Relaxed structures: Si0.15625Ge0.71875Sn0.125/Si0.28125Ge0.71875 on Ge(001)

Each layer is strained to the substrate's lattice, and an alloy is one quasirandom cell.

A superlattice of the two layers (Ge67Si23Sn6), relaxed in r2SCAN:
96
Lattice="7.9903 0 0 0 7.9903 0 0 0 33.9491" pbc="T T T"
Sn 7.962 0.006 0.737
Ge 4.001 3.962 0.736
Ge 7.984 3.979 0.711
Si 4.031 0.033 0.799
Ge 1.994 3.874 2.134
Si 5.894 0.004 2.233
Ge 2.103 0.133 2.192
Ge 5.992 3.99 2.17
Si 2.011 2.01 3.644
Ge 5.976 1.981 3.59
Sn 2 5.987 3.622
Ge 5.973 6.011 3.606
Ge 3.995 1.986 5.035
Ge 7.987 1.992 5.01
Ge 4.08 6.013 5.119
Ge 7.893 6 5.121
Si 4.023 0.01 6.447
Ge 4.028 3.988 6.447
Ge 7.957 0.029 6.501
Ge 7.952 3.968 6.5
Ge 2.051 0.05 7.814
Ge 2.038 3.941 7.832
Ge 5.944 3.999 7.937
Ge 5.934 7.983 7.918
Ge 2.13 1.992 9.273
Ge 5.883 1.996 9.286
Sn 2.043 5.993 9.413
Ge 5.933 5.987 9.414
Sn 0 2.046 10.718
Ge 4.027 1.969 10.836
Ge 7.896 5.918 10.863
Si 4.082 6.024 10.962
Si 4.062 0.012 12.292
Ge 4.025 3.989 12.274
Ge 7.955 4.021 12.354
Sn 7.942 7.943 12.429
Ge 2.166 0.102 13.745
Ge 2.012 3.91 13.69
Si 5.837 0.005 13.846
Ge 5.969 3.993 13.788
Si 2.034 2.012 15.163
Ge 5.95 1.981 15.2
Sn 2.041 5.989 15.223
Ge 5.926 6.015 15.221
Ge 0.029 1.954 16.546
Ge 3.958 2.045 16.631
Ge 7.894 6.052 16.669
Ge 4.073 5.955 16.782
Si 7.981 0.039 18.041
Ge 7.972 3.971 17.972
Ge 3.996 0.038 18.084
Si 4.006 3.966 18.079
Si 1.956 0.031 19.402
Si 6.027 0.04 19.398
Ge 1.995 3.969 19.398
Ge 5.989 3.958 19.421
Si 1.983 1.973 20.767
Ge 6.005 1.961 20.825
Ge 1.959 6.022 20.769
Ge 6.029 6.031 20.765
Ge 0.042 1.986 22.189
Ge 3.952 1.98 22.169
Si 0.002 6.005 22.167
Ge 3.991 6.01 22.153
Ge 0.007 4.033 23.546
Ge 3.988 4.004 23.563
Ge 0.035 7.953 23.583
Ge 3.96 7.98 23.6
Ge 1.99 4.017 24.98
Ge 6.002 4.009 24.972
Si 1.995 7.97 24.979
Ge 5.996 7.977 24.971
Ge 1.991 1.963 26.336
Ge 6.003 1.992 26.362
Ge 1.996 6.029 26.396
Ge 5.998 6 26.421
Ge 0.008 1.961 27.779
Ge 3.992 2.002 27.756
Si 0.015 6.027 27.781
Si 3.984 5.988 27.76
Ge 0.021 4.024 29.124
Si 3.983 4.026 29.067
Si 0.009 7.96 29.164
Ge 3.992 7.955 29.166
Ge 5.94 4.022 30.448
Si 1.973 0.008 30.523
Ge 2.063 3.98 30.506
Si 6.024 7.962 30.491
Ge 5.972 1.984 31.798
Si 2.027 1.975 31.856
Ge 2 6.01 31.907
Ge 5.999 6.002 31.91
Ge 0.006 2.075 33.148
Si 0.01 5.902 33.244
Ge 4.003 1.947 33.27
Ge 3.993 6.039 33.362
